Relaxed structures from a DFT study of a free-standing (001) film of 6 cation layers cut from polar orthorhombic (Pca21) ZrO2; polar axis c, at -3% biaxial strain, bare, faces named by its polarization as cut

They can include metastable forms, forms that only their symmetry keeps from distorting, and reference structures, such as a clean host or a free molecule. Many lattices were held, and may come from another functional. Learned potentials proposed many of the starting structures, and made any amorphous part.

A bulk crystal (ZrO2), relaxed in r2SCAN+rVV10 with the lattice of the film's plane held:
{"group": "Pca2_1", "cell": {"a": 5.115, "b": 4.91, "c": 5.192}, "sites": [["O", "4a", 0.1259, 0.9215, 0.8863], ["O", "4a", 0.2403, 0.4536, 0.5072], ["Zr", "4a", 0.0324, 0.7299, 0.2575]]}

A film (24 O and 12 Zr atoms), relaxed in r2SCAN+rVV10:
36
Lattice="4.9104 0 0 0 5.115 0 0 0 29.2" pbc="T T F"
O 2.47 1.27 7.002
O 0.014 3.827 7.002
Zr 3.698 2.548 7.962
Zr 1.242 5.105 7.962
O 0.016 1.269 8.92
O 2.47 3.826 8.92
O 2.473 1.271 9.643
O 0.017 3.828 9.643
Zr 3.71 0.003 10.633
Zr 1.255 2.561 10.633
O 0.034 1.274 11.647
O 2.489 3.832 11.646
O 2.493 1.273 12.261
O 0.037 3.83 12.261
Zr 3.73 2.542 13.281
Zr 1.275 5.099 13.281
O 0.053 1.269 14.307
O 2.508 3.827 14.307
O 2.51 1.269 14.894
O 0.055 3.827 14.894
Zr 1.288 2.553 15.92
Zr 3.744 5.111 15.92
O 0.065 1.269 16.94
O 2.52 3.826 16.94
O 2.521 1.268 17.554
O 0.066 3.826 17.554
Zr 3.752 2.544 18.567
Zr 1.297 5.101 18.567
O 0.068 1.265 19.557
O 2.523 3.822 19.557
O 2.524 1.265 20.28
O 0.069 3.823 20.28
Zr 1.298 2.546 21.238
Zr 3.753 5.103 21.238
O 0.07 1.267 22.198
O 2.525 3.824 22.198
